Relaxed structures from a DFT study of La on Zr's site in a stack of orthorhombic Hf0.5Zr0.5O2 between TiN(111) electrodes

They can include metastable forms and reference structures, such as a clean host or a free molecule. Learned potentials proposed many of the starting structures, and made any amorphous part.

A periodic cell (Hf36LaN60O144Ti80Zr35, net moment 1.5 μB), relaxed in r2SCAN:
356
Lattice="15.1531 0 0 0 10.5307 0 -2.4378 1.1262 24.9902" pbc="T T T"
Ti 11.78 0.051 -0.002
Ti 1.094 2.725 0.037
Ti 10.16 2.735 0.014
Ti 4.077 2.824 0.018
Ti 1.095 7.99 0.039
Ti 4.095 8.085 0.01
Ti 2.665 0.139 0.072
Ti 2.652 5.399 0.068
N 7.176 1.056 1.04
N 10.218 6.263 0.995
N 1.111 0.987 1.136
N 4.144 1.049 1.115
N 10.253 0.986 1.079
N 13.259 1.02 1.09
N 2.597 3.644 1.138
N 11.725 3.635 1.061
N 14.741 3.635 1.098
N 5.642 3.693 1.068
N 8.692 3.668 1.055
N 1.113 6.257 1.14
N 4.138 6.309 1.118
N 7.172 6.316 1.06
N 13.24 6.263 1.071
N 2.597 8.906 1.139
N 5.648 8.947 1.088
N 8.691 8.904 1.057
N 11.745 8.882 1.084
N 14.755 8.902 1.12
Ti 5.648 1.922 2.249
Ti 7.18 4.524 2.248
Ti 10.216 4.546 2.244
Ti 8.687 7.151 2.228
Ti 7.175 9.794 2.241
Ti 2.611 1.914 2.327
Ti 8.681 1.904 2.256
Ti 11.743 1.899 2.259
Ti 14.747 1.883 2.316
Ti 1.118 4.522 2.327
Ti 4.138 4.54 2.324
Ti 13.247 4.501 2.274
Ti 14.742 7.136 2.321
Ti 2.618 7.172 2.34
Ti 5.657 7.187 2.26
Ti 11.734 7.161 2.25
Ti 1.103 9.789 2.326
Ti 4.147 9.802 2.311
Ti 10.215 9.793 2.29
Ti 13.248 9.763 2.288
N 5.649 0.158 3.486
N 4.122 2.777 3.54
N 7.179 2.789 3.473
N 10.22 2.777 3.492
N 13.237 2.769 3.535
N 5.661 5.433 3.509
N 8.701 5.414 3.483
N 11.72 5.398 3.507
N 7.187 8.041 3.489
N 10.219 8.017 3.495
N 13.234 8.021 3.539
N 8.705 10.675 3.469
N 11.738 10.662 3.513
N 1.102 2.769 3.574
N 2.618 5.399 3.573
N 14.746 5.396 3.559
N 1.101 8.028 3.571
N 4.133 8.03 3.55
N 2.611 10.661 3.561
N 14.749 10.664 3.56
Ti 7.193 0.966 4.664
Ti 10.213 1.027 4.717
Ti 5.638 3.657 4.715
Ti 8.724 3.679 4.709
Ti 7.188 6.272 4.721
Ti 10.207 6.303 4.743
Ti 5.662 8.91 4.731
Ti 8.707 8.933 4.681
Ti 1.114 1.005 4.834
Ti 4.123 1.012 4.765
Ti 13.22 0.99 4.775
Ti 11.716 3.637 4.78
Ti -0.413 3.65 4.779
Ti 2.632 3.663 4.829
Ti 13.202 6.246 4.778
Ti 1.125 6.27 4.84
Ti 4.13 6.26 4.806
Ti -0.409 8.914 4.79
Ti 2.626 8.911 4.822
Ti 11.716 8.897 4.769
N 5.659 1.883 5.858
N 8.711 1.878 5.863
N 11.721 1.907 5.948
N 7.214 4.544 5.879
N 10.2 4.516 5.922
N 8.697 7.125 5.939
N 5.674 7.174 5.935
N 4.155 9.782 5.948
N 7.169 9.823 5.854
N 10.199 9.773 5.905
N -0.424 1.878 5.996
N 2.637 1.858 6.015
N 1.114 4.528 6.012
N 4.168 4.507 5.996
N 13.182 4.555 5.999
N -0.431 7.142 5.992
N 2.636 7.125 6.01
N 11.721 7.168 5.962
N 1.099 9.787 5.998
N 13.187 9.812 5.984
Ti 7.144 2.774 6.831
Ti 5.759 5.384 7.019
Ti 7.216 8.128 6.982
Ti 8.692 10.615 6.985
Ti 5.643 10.701 6.999
Ti 4.229 2.741 7.126
Ti 10.223 2.692 7.092
Ti 1.098 2.78 7.142
Ti 13.264 2.827 7.075
Ti -0.453 5.377 7.111
Ti 11.603 5.459 7.089
Ti 1.088 8.043 7.149
Ti 10.211 7.994 7.089
Ti 4.202 8.066 7.116
Ti 13.252 8.086 7.07
Ti -0.468 10.639 7.112
Ti 11.63 10.727 7.054
Ti 8.72 5.25 7.221
Ti 2.672 5.333 7.204
Ti 2.667 10.57 7.19
O 7.086 6.453 8.122
O 5.82 9.032 8.127
O 5.953 3.555 8.239
O 10.041 0.918 8.343
O 1.196 1.082 8.359
O 1.148 6.367 8.381
O 8.732 8.854 8.402
O 4.259 0.935 8.46
O -0.579 3.468 8.465
O 10.081 6.41 8.457
O -0.613 8.725 8.47
O 8.453 4.69 9.226
Zr 2.702 2.229 9.543
La 8.015 2.111 9.575
Zr 0.697 4.719 9.604
Zr 2.632 7.522 9.572
Zr 10.363 9.77 9.632
Zr 0.679 9.981 9.59
Zr 10.442 4.576 9.677
Zr 13.12 1.85 9.849
Zr 8.168 6.897 9.752
Zr 13.126 7.127 9.839
Zr 4.917 9.651 9.843
Zr 4.997 4.438 9.862
O 6.582 0.561 10.717
O 6.601 8.439 10.719
O 11.725 8.545 10.716
O 11.731 0.616 10.758
O 11.749 3.251 10.765
O 6.657 5.876 10.775
O 11.75 5.923 10.823
O 6.509 3.29 10.934
O 1.748 0.721 10.999
O 1.423 3.283 10.961
O -0.81 5.642 11.041
O 1.758 5.981 11.033
O 1.35 8.56 11.008
O 3.993 2.942 11.14
O 9.187 8.389 11.071
O -0.82 10.904 11.07
O 9.226 11.01 11.146
O 3.961 8.208 11.239
O -1.062 2.916 11.417
O 9.225 3.198 11.36
O 9.23 5.843 11.357
O -1.119 8.148 11.475
O 4.354 5.489 11.594
O 4.293 10.777 11.565
Hf 7.733 9.767 11.919
Hf 5.523 7.114 12.043
Hf 5.509 1.813 12.076
Hf 10.567 1.861 12.067
Hf 7.767 4.511 12.064
Hf 12.906 4.479 12.069
Hf 10.59 7.183 12.106
Hf 12.903 9.756 12.059
Hf 0.484 1.826 12.201
Hf 2.721 4.469 12.177
Hf 0.473 7.084 12.221
Hf 2.693 9.728 12.173
O 6.891 0.675 13.286
O 11.911 0.666 13.312
O 11.528 3.316 13.318
O 11.921 5.945 13.323
O 6.891 5.972 13.329
O 6.465 8.594 13.279
O 11.535 8.605 13.314
O 6.474 3.305 13.376
O 1.433 3.205 13.47
O 1.778 5.83 13.503
O 1.423 8.464 13.496
O 1.768 11.105 13.492
O 8.864 9.279 13.74
O 9.546 1.402 13.846
O -0.61 1.319 13.911
O 4.516 1.407 13.939
O -1.247 4.01 13.877
O 3.795 3.968 13.922
O 8.824 4.06 13.909
O -0.605 6.576 13.933
O 4.526 6.682 13.947
O 9.586 6.7 13.915
O 3.781 9.248 13.937
O -1.251 9.283 13.888
Zr 12.89 2.242 14.633
Zr 7.848 2.259 14.621
Zr 5.476 4.881 14.607
Zr 10.525 4.882 14.623
Zr 7.846 7.538 14.59
Zr 12.899 7.517 14.638
Zr 5.468 10.141 14.588
Zr 10.497 10.14 14.602
Zr 2.829 2.199 14.738
Zr 2.838 7.463 14.739
Zr 0.404 4.825 14.768
Zr 0.404 10.092 14.764
O 6.864 0.86 15.889
O 11.889 0.87 15.903
O 6.481 3.508 15.916
O 11.525 3.5 15.902
O 6.883 6.127 15.896
O 11.905 6.138 15.909
O 6.489 8.772 15.871
O 11.521 8.769 15.889
O 1.769 0.883 16.018
O 1.436 3.504 16.035
O 1.773 6.149 16.025
O 1.432 8.774 16.047
O -1.221 2.829 16.417
O 8.868 2.821 16.42
O 4.448 5.446 16.39
O 9.53 5.439 16.443
O -1.224 8.092 16.425
O 8.871 8.107 16.382
O 4.45 10.712 16.39
O 9.499 10.717 16.396
O 3.829 2.827 16.461
O -0.61 5.459 16.507
O 3.834 8.096 16.464
O -0.62 10.73 16.498
Hf 5.509 1.915 17.13
Hf 5.51 7.174 17.119
Hf 10.523 7.186 17.14
Hf 10.525 1.915 17.157
Hf 7.847 4.539 17.164
Hf 12.867 4.543 17.181
Hf 2.81 4.557 17.233
Hf 2.814 9.822 17.23
Hf 7.831 9.814 17.154
Hf 12.86 9.808 17.177
Hf 0.419 1.915 17.268
Hf 0.425 7.183 17.276
O 6.502 3.247 18.446
O 6.49 8.521 18.436
O 11.507 8.55 18.443
O 11.509 3.289 18.452
O 1.751 5.835 18.532
O 6.837 5.894 18.456
O 11.873 5.922 18.457
O 1.75 11.103 18.523
O 6.833 11.162 18.466
O 11.863 11.179 18.462
O 1.44 3.208 18.591
O 1.445 8.472 18.6
O 4.441 1.361 18.808
O 4.443 6.628 18.793
O 9.488 1.402 18.907
O -1.261 3.997 18.926
O 3.828 3.972 18.933
O 9.489 6.658 18.892
O 3.826 9.242 18.941
O -1.261 9.265 18.922
O 8.832 9.286 18.922
O -0.616 1.366 19.019
O 8.832 4.015 18.972
O -0.613 6.633 19.025
Zr 12.865 2.257 19.729
Zr 5.46 4.872 19.681
Zr 10.489 4.91 19.706
Zr 7.84 7.484 19.716
Zr 12.86 7.527 19.723
Zr 5.444 10.154 19.695
Zr 10.475 10.162 19.717
Zr 2.873 2.173 19.779
Zr 7.841 2.235 19.762
Zr 0.385 4.824 19.795
Zr 2.892 7.436 19.783
Zr 0.388 10.086 19.789
O 1.701 0.953 21.044
O 6.428 3.554 21.026
O 11.41 3.547 21.068
O 4.2 5.779 21.12
O 1.71 6.217 21.059
O 6.769 6.155 21.109
O 11.886 6.179 21.072
O 6.421 8.789 21.072
O 11.439 8.821 21.062
O 4.181 11.039 21.136
O 6.736 11.43 21.115
O 11.903 11.448 21.092
O 1.406 3.592 21.239
O 1.397 8.855 21.242
O -1.266 2.977 21.416
O 3.866 3.091 21.428
O 9.407 5.623 21.393
O -1.257 8.242 21.414
O 8.919 8.198 21.351
O 3.862 8.339 21.439
O 9.419 10.914 21.376
O 8.843 2.924 21.502
O -0.716 5.521 21.494
O -0.706 10.788 21.493
Hf 7.892 9.803 22.119
Hf 0.279 1.939 22.17
Hf 5.325 1.995 22.22
Hf 7.879 4.624 22.177
Hf 2.851 4.737 22.233
Hf 0.272 7.191 22.181
Hf 5.348 7.226 22.221
Hf 2.832 9.966 22.222
Hf 10.49 2.011 22.274
Hf 12.79 4.639 22.282
Hf 10.473 7.26 22.283
Hf 12.81 9.891 22.266
O 12.206 3.018 23.623
O 11.084 5.633 23.589
O 4.605 5.664 23.61
O 12.227 8.288 23.621
O 10.987 10.925 23.619
O 4.739 11.039 23.641
O 6.348 3.024 23.672
O 1.629 5.727 23.669
O 1.625 11.005 23.655
O 7.774 10.978 23.774
O 0.204 3.031 23.855
O 0.215 8.304 23.858
Ti 10.788 3.9 24.917
Ti 4.733 3.987 24.915
Ti 6.198 6.548 24.921
Ti 9.322 6.473 24.919
Ti 10.848 9.169 24.932
Ti 4.685 9.253 24.912
Ti 6.308 1.247 24.984
Ti 3.21 1.269 24.974
Ti 12.33 1.269 24.963
Ti 12.347 6.541 24.951
Ti 3.226 6.568 24.962
Ti 7.798 9.182 24.98
